Relaxed point defects in N7Mg3Li15 (P3m1)

Each is one defect in a periodic cell, named by the atoms that it adds and removes. Nearby atoms may have rearranged, and its site needn't be the most stable one. Unless it was free, the lattice is the bulk crystal's, which may come from another functional.

N in place of one Mg atom (Li105Mg20N50, charge -1, atomic moments summing to 1.4 μB), loosely relaxed in r2SCAN:
175
Lattice="-7.0546 -6.1095 0 -8.8182 3.0547 0 0 0 -21.1854" pbc="T T T"
N -7.079 0.004 -21.183
N -3.551 0.007 -21.183
N -0.016 -0.007 -21.181
Mg -10.592 -4.062 -20.656
Mg -12.37 -1.01 -20.655
Mg -5.323 -1.008 -20.654
Mg -7.065 -4.089 -20.644
Mg -8.834 -1.018 -20.639
Mg -1.785 -1.011 -20.637
Mg -7.075 2.033 -20.635
Mg -12.357 -3.053 -18.946
Mg -8.824 -3.062 -18.935
Mg -5.306 -3.052 -18.941
Mg -10.611 -0.011 -18.943
Mg -7.084 -0.01 -18.909
Mg -3.566 0.007 -18.936
Mg -0.018 -0.015 -18.908
N -10.599 -4.068 -18.453
N -7.068 -4.078 -18.431
N -12.364 -1.019 -18.44
N -8.85 -1.031 -18.442
N -5.312 -1.021 -18.441
N -1.798 -1.02 -18.437
N -7.067 2.038 -18.426
Li -8.87 -5.142 -17.473
Li -10.555 -2.073 -17.464
Li -14.104 -2.021 -17.516
Li -3.552 -1.998 -17.468
Li -7.046 -2.077 -17.425
Li -8.908 0.964 -17.446
Li -5.356 1.096 -17.44
Li -10.536 -4.118 -16.379
Li -12.142 -0.913 -16.355
Li -5.289 -0.949 -16.372
Li -7.272 -4.117 -16.292
Li -8.855 -1.042 -16.313
Li -1.822 -1.023 -16.305
Li -7.238 1.917 -16.267
N -14.741 -2.338 -15.568
N -13.587 -1.781 -15.455
N -8.837 0.913 -15.459
N -8.96 -5.045 -15.446
N -7.041 -2.086 -15.421
N -10.543 -2.01 -15.423
N -3.49 -1.994 -15.429
N -5.348 1.013 -15.432
Li -0.387 -0.123 -14.887
Mg -12.139 -3.144 -14.76
Mg -8.854 -3.062 -14.773
Mg -5.242 -2.878 -14.755
Mg -7.085 -0.059 -14.816
Mg -10.544 0.019 -14.76
Mg -3.559 0.026 -14.783
Li -14.318 -2.232 -13.558
Li -8.671 1.269 -13.523
Li -7.097 -2.1 -13.396
Li -10.572 -1.995 -13.362
Li -3.456 -1.994 -13.389
Li -5.37 0.97 -13.401
Li -8.767 -5.142 -13.266
N -12.317 -3.104 -12.572
N -5.339 -3.082 -12.554
N -8.83 -2.956 -12.559
Li -8.835 -0.879 -12.631
Li -10.543 -4.108 -12.539
Li -7.09 -4.098 -12.482
Li -12.418 -1.065 -12.538
Li -5.352 -1.073 -12.491
N -3.602 -0.058 -12.547
N -10.637 0.012 -12.485
N -7.058 -0.002 -12.497
N -8.756 3.009 -12.459
Li -1.737 -0.999 -12.449
Li -6.979 2.006 -12.349
Li -14.193 -2.06 -11.372
Li -10.407 -2.013 -11.29
Li -7.293 -1.984 -11.309
Li -3.583 -2.014 -11.313
Li -5.144 0.891 -11.304
Li -8.828 1.059 -11.349
Li -8.83 -3.66 -10.689
Li -3.042 0.167 -10.635
Li -7.369 -5.917 -10.53
Li -12.305 -3.062 -10.492
Li -5.423 -3.056 -10.465
Li -10.618 0.043 -10.414
Li -7.047 0.04 -10.408
Li -8.824 -1.094 -9.398
Li -12.39 -1.012 -9.376
Li -5.221 -0.958 -9.419
Li -7.156 2.093 -9.41
N -8.83 -5.1 -9.262
Li -10.653 -4.065 -9.253
N -14.145 -1.987 -9.344
N -10.642 -2.047 -9.306
N -6.993 -2.007 -9.332
N -3.501 -2.046 -9.313
N -8.845 0.958 -9.33
N -5.36 1.079 -9.336
Li -7.046 -4.028 -9.219
Li -1.75 -1.08 -9.208
Li -8.868 -3.047 -8.368
Li -7.077 -6.082 -8.276
Li -12.446 -3.031 -8.301
Li -5.249 -2.953 -8.283
Li -10.591 -0.11 -8.254
Li -7.059 0.011 -8.277
Li -3.527 -0.006 -8.339
Li -8.861 -5.061 -7.257
Li -10.627 -2.125 -7.271
Li -14.145 -1.964 -7.291
Li -7.082 -2.038 -7.302
Li -3.481 -2.012 -7.272
Li -8.844 0.999 -7.299
Li -5.291 1.048 -7.3
N -7.073 -6.091 -6.2
Li -10.608 -4.082 -6.163
Li -7.082 -4.055 -6.195
N -8.852 -3.052 -6.22
N -12.369 -3.048 -6.21
N -5.313 -3.047 -6.206
Li -12.361 -1.007 -6.22
Li -8.849 -1.023 -6.228
Li -5.304 -1.012 -6.243
Li -1.767 -1.002 -6.189
N -10.602 0.012 -6.191
N -7.081 0.005 -6.195
N -3.547 0.002 -6.214
Li -7.079 2.055 -6.24
Li -8.821 -5.094 -5.101
Li -14.123 -2.043 -5.125
Li -10.608 -2.004 -5.111
Li -7.062 -2.004 -5.132
Li -3.557 -2.04 -5.115
Li -8.818 1.006 -5.129
Li -5.353 1 -5.129
Li -12.367 -3.069 -4.16
Li -5.326 -3.055 -4.157
Li -8.833 -3.034 -4.164
Li -3.565 0.004 -4.162
Li -8.82 3.042 -4.15
Li -10.593 0.026 -4.147
Li -7.086 -0.002 -4.136
N -8.837 -5.091 -3.06
Li -10.6 -4.073 -3.059
Li -7.077 -4.079 -3.057
N -14.126 -2.04 -3.064
N -10.601 -2.038 -3.062
N -7.077 -2.038 -3.07
N -3.546 -2.036 -3.061
Li -12.366 -1.019 -3.07
Li -5.314 -1.023 -3.053
Li -1.788 -1.012 -3.054
N -8.837 1.019 -3.063
N -5.307 1.015 -3.069
Li -8.846 -1.019 -3.046
Li -7.071 2.032 -3.046
Li -8.836 -3.064 -2.01
Li -5.305 -3.062 -2.004
Li -12.358 -3.043 -2.008
Li -10.614 0.005 -2.001
Li -7.079 -0.005 -1.994
Li -3.551 0.006 -2.007
Li -0.023 -0.007 -2.002
Li -8.834 -5.094 -0.951
Li -14.13 -2.049 -0.954
Li -10.593 -2.034 -0.954
Li -5.31 1.027 -0.953
Li -7.077 -2.051 -0.95
Li -3.551 -2.022 -0.948
Li -8.844 1.016 -0.943
N -12.365 -3.051 0
N -8.824 -3.058 -0.002
N -5.314 -3.049 0.002
N -10.602 0.002 0.001

N in place of one Mg atom (Li105Mg20N50, charge -3), loosely relaxed in r2SCAN:
175
Lattice="-7.0546 -6.1095 0 -8.8182 3.0547 0 0 0 -21.1854" pbc="T T T"
Mg -7.093 -4.058 -20.662
Mg -10.626 -3.987 -20.651
Mg -1.799 -0.97 -20.688
Mg -12.424 -0.967 -20.625
Mg -8.84 -0.906 -20.632
Mg -5.364 -0.919 -20.621
Mg -7.073 2.004 -20.581
Mg -8.816 -2.937 -18.959
Mg -3.54 0.077 -18.981
Mg -12.381 -3 -18.865
Mg -5.405 -2.957 -18.909
Mg -0.045 -0.006 -18.922
Mg -10.66 0.079 -18.933
Mg -7.13 -0.052 -18.644
N -7.115 -4.092 -18.51
N -10.597 -3.992 -18.494
N -8.955 -0.952 -18.483
N -1.839 -0.956 -18.521
N -12.436 -0.947 -18.465
N -5.265 -0.927 -18.475
N -7.086 2.056 -18.419
Li -8.91 -4.866 -17.534
Li -3.616 -1.992 -17.5
Li -14.148 -1.986 -17.419
Li -10.533 -1.907 -17.436
Li -5.181 1.006 -17.404
Li -8.989 1.196 -17.219
Li -7.147 -3.097 -16.834
Li -2.055 -0.7 -16.46
Li -5.423 -1.145 -16.375
Li -10.62 -3.924 -16.304
Li -12.394 -0.983 -16.324
Li -8.59 -1.041 -16.312
Li -6.963 1.961 -16.32
Li -7.186 -5.342 -15.905
N -9.085 -4.877 -15.575
N -3.647 -1.994 -15.506
N -14.022 -2.048 -15.405
N -10.578 -1.911 -15.45
N -8.476 0.731 -15.367
N -5.289 1.104 -15.38
N -9.421 1.912 -15.403
N -7.018 -2.019 -15.288
Mg -10.57 0.175 -15.049
Mg -3.61 0.068 -14.851
Mg -5.317 -3.125 -14.784
Mg -12.291 -2.961 -14.766
Mg -8.807 -3.037 -14.778
Mg -6.861 -0.058 -14.632
Li -7.937 2.598 -14.494
Li -1.21 0.231 -14.1
Li -3.491 -2.019 -13.485
Li -10.475 -1.804 -13.46
Li -9 1.096 -13.524
Li -5.228 1.137 -13.357
Li -7.026 -2.066 -13.326
Li -14.078 -2.038 -13.046
Li -10.301 -4.139 -12.841
Li -7.11 -4.143 -12.673
Li -12.286 -1.011 -12.555
N -12.203 -3.079 -12.543
N -5.25 -3.016 -12.54
Li -5.227 -0.985 -12.503
N -3.506 -0.024 -12.473
N -10.567 0.051 -12.511
N -8.743 -2.943 -12.444
Li -1.802 -1.037 -12.393
Li -8.738 -0.923 -12.445
N -6.921 -0.005 -12.395
Li -6.999 1.997 -12.368
N -8.768 2.96 -12.443
Li -8.752 -5.11 -11.583
Li -10.556 -2.307 -11.387
Li -3.636 -2.089 -11.328
Li -6.924 -2.021 -11.29
Li -8.797 1.133 -11.321
Li -5.051 1.113 -11.325
Li -5.353 -3.657 -10.707
Li -12.726 -2.778 -10.657
Li -15.543 -2.797 -10.558
Li -10.598 -0.113 -10.517
Li -8.691 -3.117 -10.45
Li -3.38 -0.012 -10.436
Li -6.937 0.093 -10.432
Li -5.23 -1.103 -9.459
N -8.795 -5.052 -9.368
Li -10.602 -4.039 -9.426
Li -8.765 -1.01 -9.411
Li -1.621 -0.985 -9.448
N -7.038 -2.059 -9.27
N -14.074 -2.03 -9.256
N -10.548 -1.995 -9.313
N -3.403 -2.007 -9.309
Li -12.285 -0.967 -9.26
N -8.72 1.001 -9.281
N -5.251 0.97 -9.304
Li -6.998 2.007 -9.262
Li -7.07 -4.055 -9.197
Li -12.296 -3.039 -8.367
Li -5.275 -3.026 -8.383
Li -8.88 -2.972 -8.279
Li -6.994 -0.08 -8.28
Li -3.512 -0.019 -8.304
Li -10.481 0.091 -8.322
Li -8.761 3.032 -8.305
Li -8.802 -5.062 -7.344
Li -7.028 -2.085 -7.273
Li -3.485 -2.06 -7.307
Li -14.048 -2.002 -7.276
Li -10.624 -1.947 -7.293
Li -8.717 1.013 -7.283
Li -5.258 1.036 -7.31
Li -5.275 -0.998 -6.251
Li -1.739 -0.996 -6.266
N -7.037 -6.092 -6.209
Li -7.04 -4.065 -6.205
Li -10.564 -4.033 -6.247
N -12.328 -3.02 -6.21
N -8.802 -3.036 -6.201
N -5.281 -3.033 -6.209
Li -12.339 -0.982 -6.168
Li -8.8 -1.004 -6.233
N -10.569 0.02 -6.205
N -7.038 0.022 -6.2
N -3.51 0.029 -6.207
Li -7.027 2.067 -6.209
Li -8.829 -5.08 -5.157
Li -14.12 -2.015 -5.113
Li -10.559 -2.021 -5.125
Li -7.048 -1.992 -5.119
Li -3.521 -1.96 -5.138
Li -8.845 1.039 -5.135
Li -5.27 1.039 -5.147
Li -7.065 -6.1 -4.164
Li -8.804 -3.051 -4.161
Li -12.339 -3.033 -4.161
Li -5.276 -3.019 -4.159
Li -10.61 0.025 -4.163
Li -7.051 0.061 -4.18
Li -3.529 0.057 -4.158
N -8.829 -5.057 -3.094
Li -7.071 -4.041 -3.07
N -14.124 -2.003 -3.073
N -10.6 -1.996 -3.076
N -7.074 -2.005 -3.082
N -3.542 -1.998 -3.09
Li -8.842 -0.975 -3.084
Li -5.307 -0.994 -3.069
Li -1.784 -0.981 -3.07
N -8.835 1.061 -3.1
N -5.294 1.053 -3.102
Li -10.587 -4.033 -3.047
Li -12.368 -0.979 -3.04
Li -7.065 2.072 -3.041
Li -7.095 -6.051 -2.016
Li -12.349 -2.995 -2.003
Li -8.83 -2.966 -2.004
Li -5.359 -3.039 -1.988
Li -7.077 0 -2.044
Li -3.571 0.025 -2.019
Li -10.607 0.07 -2.006
Li -8.884 -5.03 -0.972
Li -8.792 1.085 -0.983
Li -5.332 1.067 -0.976
Li -14.134 -2.075 -0.925
Li -7.087 -1.98 -0.907
Li -3.593 -2.003 -0.937
Li -10.607 -1.947 -0.93
N -7.093 0.044 -0.091
N -7.066 -6.094 -0.032
N -12.402 -3.007 -0.012
N -8.845 -2.982 -0.024
N -5.35 -2.984 -0.008
N -10.646 0.047 -0.032
N -3.566 0.075 -0.046

N in place of one Mg atom (Li105Mg20N50, charge -2, atomic moments summing to 0.7 μB), loosely relaxed in r2SCAN:
175
Lattice="-7.0546 -6.1095 0 -8.8182 3.0547 0 0 0 -21.1854" pbc="T T T"
Mg -10.619 -4.031 -20.656
Mg -1.781 -0.985 -20.665
Mg -7.072 -4.044 -20.648
Mg -12.367 -0.973 -20.638
Mg -8.815 -0.958 -20.634
Mg -5.342 -0.961 -20.62
Mg -7.062 2.054 -20.607
Mg -8.849 -2.991 -18.96
Mg -3.543 0.032 -18.957
Mg -7.083 -6.087 -18.917
Mg -12.351 -3.005 -18.89
Mg -5.316 -3.014 -18.93
Mg -10.6 0.06 -18.928
Mg -7.109 0.023 -18.777
N -10.598 -4.034 -18.478
N -7.089 -4.046 -18.457
N -12.365 -0.962 -18.452
N -1.806 -0.964 -18.492
N -8.877 -0.989 -18.42
N -5.301 -0.978 -18.436
N -7.065 2.091 -18.439
Li -8.876 -4.905 -17.518
Li -3.553 -2.022 -17.459
Li -14.163 -2.006 -17.445
Li -10.53 -1.916 -17.406
Li -5.188 1 -17.434
Li -7.101 -2.229 -17.336
Li -8.956 1.143 -17.27
Li -12.419 -1.021 -16.364
Li -1.98 -0.726 -16.424
Li -6.856 2.025 -16.368
Li -10.613 -3.979 -16.318
Li -5.306 -1.08 -16.346
Li -8.705 -0.991 -16.229
Li -7.111 -4.381 -16.117
N -9.033 -4.925 -15.566
N -14.01 -2.005 -15.45
N -7.055 -2.048 -15.359
N -3.681 -1.955 -15.444
N -10.564 -1.91 -15.402
N -8.288 0.904 -15.433
N -5.257 1.107 -15.397
N -9.502 1.523 -15.378
Mg -5.329 -3.091 -14.792
Mg -8.834 -3.043 -14.79
Mg -10.832 0.065 -14.798
Mg -3.589 0.087 -14.815
Mg -12.304 -2.964 -14.748
Mg -6.802 -0.084 -14.654
Li -8.101 2.788 -14.683
Li -1.188 0.252 -14.133
Li -8.879 1.064 -13.54
Li -10.495 -1.92 -13.373
Li -3.69 -1.932 -13.411
Li -7.065 -2.064 -13.346
Li -5.22 1.12 -13.343
Li -14.118 -2.027 -13.072
Li -10.305 -4.162 -12.793
Li -7.139 -4.132 -12.646
N -12.219 -3.091 -12.543
N -5.299 -3 -12.541
Li -1.813 -1.071 -12.483
Li -12.329 -1.012 -12.526
N -10.612 0.012 -12.538
N -7.001 -0.008 -12.453
N -3.546 -0.036 -12.465
Li -7.021 2.004 -12.467
N -8.794 2.962 -12.513
N -8.772 -2.951 -12.44
Li -5.309 -0.961 -12.382
Li -8.793 -0.947 -12.408
Li -8.768 -5.169 -11.577
Li -10.604 -2.325 -11.321
Li -7.013 -2.06 -11.294
Li -3.603 -2.082 -11.305
Li -8.807 1.15 -11.341
Li -5.054 1.183 -11.294
Li -5.372 -3.559 -10.655
Li -12.814 -2.753 -10.682
Li -15.535 -2.787 -10.601
Li -10.585 -0.113 -10.504
Li -6.967 0.093 -10.456
Li -8.734 -3.169 -10.435
Li -3.412 -0.008 -10.416
N -8.812 -5.068 -9.379
Li -10.618 -4.054 -9.384
Li -5.248 -1.117 -9.445
Li -8.768 -1.033 -9.402
Li -1.638 -0.997 -9.446
N -7.041 -2.08 -9.28
N -14.092 -2.035 -9.269
N -10.551 -2.008 -9.299
N -3.417 -2.024 -9.312
Li -12.291 -0.979 -9.258
N -8.735 0.983 -9.312
N -5.267 0.95 -9.306
Li -7.011 1.993 -9.26
Li -7.082 -4.073 -9.198
Li -12.309 -3.04 -8.374
Li -5.283 -3.044 -8.351
Li -8.88 -2.982 -8.265
Li -6.991 -0.094 -8.287
Li -3.526 -0.042 -8.288
Li -10.487 0.066 -8.313
Li -8.775 3.022 -8.327
Li -8.806 -5.085 -7.34
Li -7.034 -2.093 -7.268
Li -3.482 -2.073 -7.298
Li -14.07 -2.029 -7.276
Li -10.627 -1.969 -7.281
Li -8.721 1.006 -7.29
Li -5.273 1.032 -7.302
Li -1.736 -1.011 -6.254
Li -7.045 -4.079 -6.202
Li -10.568 -4.048 -6.242
N -15.855 -3.052 -6.215
N -12.332 -3.035 -6.212
N -8.804 -3.048 -6.197
N -5.284 -3.047 -6.205
Li -12.344 -1 -6.175
Li -8.802 -1.014 -6.229
Li -5.274 -1.012 -6.246
N -10.572 0.007 -6.2
N -7.039 0.009 -6.197
N -3.51 0.013 -6.2
Li -7.028 2.052 -6.201
Li -8.835 -5.088 -5.153
Li -14.113 -2.022 -5.114
Li -10.556 -2.03 -5.12
Li -7.043 -2.006 -5.114
Li -3.514 -1.986 -5.131
Li -8.829 1.023 -5.13
Li -5.267 1.019 -5.137
Li -7.067 -6.103 -4.165
Li -8.802 -3.06 -4.158
Li -12.336 -3.045 -4.164
Li -5.275 -3.03 -4.158
Li -10.593 0.016 -4.156
Li -7.044 0.038 -4.163
Li -3.523 0.028 -4.15
N -8.821 -5.07 -3.08
Li -7.058 -4.054 -3.061
Li -10.583 -4.049 -3.053
N -14.111 -2.013 -3.07
N -10.584 -2.014 -3.069
N -7.061 -2.016 -3.066
N -3.532 -2.013 -3.073
Li -8.828 -0.994 -3.074
Li -5.299 -1.001 -3.055
Li -1.772 -0.996 -3.057
N -8.821 1.045 -3.077
N -5.29 1.04 -3.081
Li -7.057 2.062 -3.052
Li -12.35 -0.997 -3.049
Li -7.066 -6.076 -2.011
Li -12.347 -3.017 -2.006
Li -8.827 -3.002 -2.007
Li -5.315 -3.042 -1.999
Li -10.59 0.043 -1.999
Li -7.077 0.015 -2.015
Li -3.549 0.025 -2.007
Li -8.838 -5.051 -0.963
Li -5.318 1.046 -0.961
Li -8.807 1.061 -0.951
Li -14.117 -2.036 -0.936
Li -10.587 -1.989 -0.942
Li -7.068 -2.007 -0.941
Li -3.567 -2 -0.94
N -7.065 -6.079 -0.014
N -12.369 -3.009 -0.01
N -8.838 -3.011 -0.007
N -5.316 -3.008 0
N -10.592 0.032 -0.008
N -7.076 0.043 -0.023
N -3.557 0.036 -0.018

Li in place of one N atom (Li106Mg21N48, charge +2), loosely relaxed in r2SCAN:
175
Lattice="-7.0546 -6.1095 0 -8.8182 3.0547 0 0 0 -21.1854" pbc="T T T"
Mg -7.053 -4.07 -20.919
Mg -10.576 -4.077 -20.742
Mg -12.336 -1.019 -20.728
Mg -8.821 -1.009 -20.729
Mg -5.299 -1.018 -20.741
Mg -1.768 -1.019 -20.731
Mg -7.048 2.046 -20.74
Mg -12.335 -3.063 -19.041
Mg -5.281 -3.056 -19.016
Mg -8.822 -3.047 -19.015
Mg -10.582 0.002 -19.008
Mg -7.052 0.005 -19.045
Mg -3.537 -0.005 -19.044
Mg -8.82 3.043 -19.013
N -10.571 -4.086 -18.487
N -12.352 -1.026 -18.484
N -8.815 -1.02 -18.484
N -5.295 -1.027 -18.487
N -1.772 -1.007 -18.482
N -7.047 2.041 -18.48
Li -10.586 -2.04 -17.555
Li -3.533 -2.03 -17.559
Li -8.804 1.015 -17.551
Li -5.293 1.013 -17.573
Li -9.011 -5.186 -17.421
Li -13.934 -2.162 -17.419
Li -7.039 -1.822 -17.416
Li -7.053 -4.074 -16.448
Li -10.719 -4.006 -16.414
Li -1.774 -1.124 -16.42
Li -12.252 -0.97 -16.421
Li -8.905 -0.962 -16.419
Li -5.16 -0.935 -16.411
Li -7.042 1.88 -16.409
N -10.67 -2.008 -15.509
N -3.462 -1.975 -15.508
N -8.795 0.928 -15.507
N -5.288 1.02 -15.507
N -8.72 -5.035 -15.427
N -7.057 -2.144 -15.428
N -14.203 -1.98 -15.428
Mg -12.424 -3.026 -14.867
Mg -8.965 -2.976 -14.918
Mg -5.155 -2.964 -14.913
Mg -7.035 -0.08 -14.866
Mg -3.465 0.059 -14.867
Mg -8.81 2.888 -14.92
Mg -10.582 0.001 -14.842
Li -7.055 -4.076 -14.36
Li -10.67 -2.018 -13.471
Li -3.463 -1.967 -13.472
Li -8.788 0.929 -13.472
Li -5.29 1.023 -13.507
Li -8.797 -5.09 -13.422
Li -7.068 -2.058 -13.422
Li -14.121 -2.019 -13.422
N -7.04 -6.082 -12.601
Li -10.586 -4.061 -12.571
N -8.806 -3.08 -12.604
N -5.324 -3.053 -12.6
N -12.357 -3.042 -12.567
Li -5.278 -1.016 -12.578
N -10.583 0.002 -12.585
N -7.059 -0.014 -12.566
N -3.513 0.005 -12.567
Li -7.059 2.028 -12.571
Li -8.839 -1.057 -12.529
Li -12.369 -0.978 -12.533
Li -1.715 -1.014 -12.534
Li -7.055 -4.07 -12.16
Li -8.943 -5.127 -11.362
Li -14.018 -2.129 -11.363
Li -10.61 -2.048 -11.384
Li -3.521 -2.009 -11.385
Li -7.013 -1.909 -11.362
Li -8.796 1.002 -11.384
Li -5.29 1.013 -11.415
Li -5.284 -3.071 -10.453
Li -8.806 -3.042 -10.457
Li -10.581 0 -10.458
Li -0.015 0.004 -10.453
Li -12.303 -3.102 -10.417
Li -3.588 -0.017 -10.415
Li -7.038 0.062 -10.416
N -8.81 -5.097 -9.4
N -14.105 -2.034 -9.4
N -10.576 -2.043 -9.405
N -7.056 -2.042 -9.4
N -3.53 -2.039 -9.404
Li -12.341 -1.025 -9.362
Li -8.817 -1.016 -9.362
Li -1.768 -1.024 -9.361
N -8.813 1.02 -9.404
N -5.288 1.015 -9.412
Li -10.565 -4.083 -9.337
Li -7.054 -4.076 -9.326
Li -5.305 -1.033 -9.335
Li -7.057 2.05 -9.334
Li -5.28 -3.064 -8.285
Li -12.341 -3.045 -8.269
Li -8.818 -3.043 -8.286
Li -10.583 -0.001 -8.287
Li -7.067 -0.004 -8.269
Li -3.521 -0.009 -8.268
Li -0.014 -0.007 -8.284
Li -8.814 -5.084 -7.311
Li -14.116 -2.039 -7.311
Li -10.573 -2.033 -7.309
Li -7.049 -2.047 -7.311
Li -3.526 -2.047 -7.31
Li -8.825 1.019 -7.31
Li -5.291 1.017 -7.315
N -12.35 -3.056 -6.262
N -8.821 -3.054 -6.264
N -5.294 -3.056 -6.264
N -10.585 0 -6.264
N -7.057 0 -6.262
N -3.531 0.002 -6.262
N -0.004 0.001 -6.264
Li -10.583 -4.07 -6.237
Li -7.054 -4.072 -6.233
Li -12.346 -1.022 -6.236
Li -8.813 -1.016 -6.236
Li -5.289 -1.017 -6.238
Li -1.766 -1.014 -6.237
Li -7.056 2.036 -6.237
Li -8.819 -5.088 -5.159
Li -14.113 -2.042 -5.159
Li -10.574 -2.036 -5.156
Li -7.048 -2.039 -5.159
Li -3.526 -2.044 -5.157
Li -8.823 1.021 -5.156
Li -5.29 1.017 -5.156
Li -5.285 -3.066 -4.206
Li -12.343 -3.045 -4.213
Li -8.813 -3.047 -4.205
Li -10.583 -0.001 -4.203
Li -7.065 -0.002 -4.213
Li -3.522 -0.01 -4.214
Li -0.013 -0.001 -4.205
N -8.812 -5.097 -3.121
Li -10.572 -4.088 -3.13
Li -7.055 -4.077 -3.118
N -14.105 -2.036 -3.12
N -10.576 -2.045 -3.113
N -7.055 -2.04 -3.12
N -3.53 -2.039 -3.115
Li -12.344 -1.024 -3.103
Li -8.816 -1.02 -3.104
Li -5.306 -1.025 -3.131
Li -1.766 -1.021 -3.104
N -8.812 1.02 -3.113
N -5.288 1.015 -3.114
Li -7.05 2.047 -3.13
Li -15.861 -3.056 -2.068
Li -12.3 -3.089 -2.086
Li -8.824 -3.065 -2.069
Li -5.298 -3.045 -2.07
Li -10.578 0 -2.066
Li -3.578 -0.026 -2.087
Li -7.048 0.055 -2.086
Li -8.881 -5.146 -1.069
Li -14.029 -2.063 -1.067
Li -7.069 -1.957 -1.066
Li -10.585 -2.031 -1.028
Li -3.517 -2.04 -1.031
Li -8.818 1.013 -1.027
Li -5.288 1.016 -1.021
N -12.337 -3.054 -0.059
N -7.056 0.008 -0.059
N -3.53 -0.003 -0.061
N -5.282 -3.056 -0.045
N -8.818 -3.048 -0.042
N -10.58 0.004 -0.043
N -0.002 -0.002 -0.041
